Relaxed structures: LaInPo2

One point defect at a time was put into LaInPo2: In-on-La antisite; Cu interstitial. The perfect cell has 24 atoms. In each cell the atoms and the lattice relaxed.

LaInPo2 (Amm2), relaxed in r2SCAN:
{"group": "Amm2", "cell": {"a": 4.773, "b": 4.562, "c": 12.41}, "sites": [["In", "2b", 0.5, 0, 0.8081], ["La", "2a", 0, 0, 0.0003], ["Po", "2a", 0, 0, 0.2917], ["Po", "2b", 0.5, 0, 0.5697]]}

LaInPo2 (Amm2), relaxed in PBEsol:
{"group": "Amm2", "cell": {"a": 4.721, "b": 4.472, "c": 12.157}, "sites": [["In", "2b", 0.5, 0, 0.8106], ["La", "2a", 0, 0, 0.0015], ["Po", "2a", 0, 0, 0.2903], ["Po", "2b", 0.5, 0, 0.5675]]}

A neutral In-on-La antisite in LaInPo2 (Amm2), 24-atom cell, relaxed in r2SCAN:
{"group": "Imm2", "cell": {"a": 9.547, "b": 13.549, "c": 12.572}, "sites": [["In", "2a", 0, 0, 0.0283], ["In", "4c", 0.2346, 0, 0.8114], ["In", "8e", 0.2494, 0.1683, 0.3007], ["La", "2b", 0, 0.5, 0.4986], ["La", "4d", 0, 0.1658, 0.5024], ["La", "4d", 0, 0.3328, 0.9985], ["Po", "2a", 0, 0, 0.3006], ["Po", "2b", 0, 0.5, 0.7929], ["Po", "4c", 0.2472, 0.5, 0.07], ["Po", "4d", 0, 0.1679, 0.7896], ["Po", "4d", 0, 0.3322, 0.2944], ["Po", "8e", 0.2485, 0.3325, 0.5658]]}

A neutral In-on-La antisite in LaInPo2 (Amm2), 24-atom cell, relaxed in PBEsol:
{"group": "Imm2", "cell": {"a": 9.511, "b": 13.196, "c": 12.283}, "sites": [["In", "2a", 0, 0, 0.0238], ["In", "4c", 0.2355, 0, 0.8161], ["In", "8e", 0.2496, 0.1674, 0.3045], ["La", "2b", 0, 0.5, 0.5003], ["La", "4d", 0, 0.1659, 0.5023], ["La", "4d", 0, 0.3329, 0.0003], ["Po", "2a", 0, 0, 0.2969], ["Po", "2b", 0, 0.5, 0.7914], ["Po", "4c", 0.248, 0.5, 0.068], ["Po", "4d", 0, 0.1686, 0.7875], ["Po", "4d", 0, 0.3331, 0.2916], ["Po", "8e", 0.2485, 0.333, 0.5642]]}

A neutral Cu interstitial in LaInPo2 (Amm2), 24-atom cell, relaxed in r2SCAN:
{"group": "Imm2", "cell": {"a": 9.595, "b": 13.726, "c": 12.455}, "sites": [["Cu", "2b", 0, 0.5, 0.4425], ["In", "2a", 0, 0, 0.5561], ["In", "2b", 0, 0.5, 0.059], ["In", "4d", 0, 0.176, 0.0594], ["In", "4d", 0, 0.3242, 0.5628], ["La", "4c", 0.2479, 0, 0.7475], ["La", "8e", 0.248, 0.3328, 0.7503], ["Po", "2a", 0, 0, 0.3176], ["Po", "2b", 0, 0.5, 0.8194], ["Po", "4c", 0.2478, 0, 0.0428], ["Po", "4d", 0, 0.1663, 0.8202], ["Po", "4d", 0, 0.3335, 0.3172], ["Po", "8e", 0.2499, 0.1661, 0.5405]]}

A neutral Cu interstitial in LaInPo2 (Amm2), 24-atom cell, relaxed in PBEsol:
{"group": "Imm2", "cell": {"a": 9.504, "b": 13.432, "c": 12.204}, "sites": [["Cu", "2b", 0, 0.5, 0.4399], ["In", "2a", 0, 0, 0.5595], ["In", "2b", 0, 0.5, 0.0615], ["In", "4d", 0, 0.1755, 0.0619], ["In", "4d", 0, 0.3252, 0.5647], ["La", "4c", 0.2487, 0, 0.7495], ["La", "8e", 0.248, 0.3328, 0.7515], ["Po", "2a", 0, 0, 0.316], ["Po", "2b", 0, 0.5, 0.8174], ["Po", "4c", 0.2457, 0, 0.0416], ["Po", "4d", 0, 0.1662, 0.8185], ["Po", "4d", 0, 0.3319, 0.3138], ["Po", "8e", 0.2497, 0.1658, 0.5392]]}
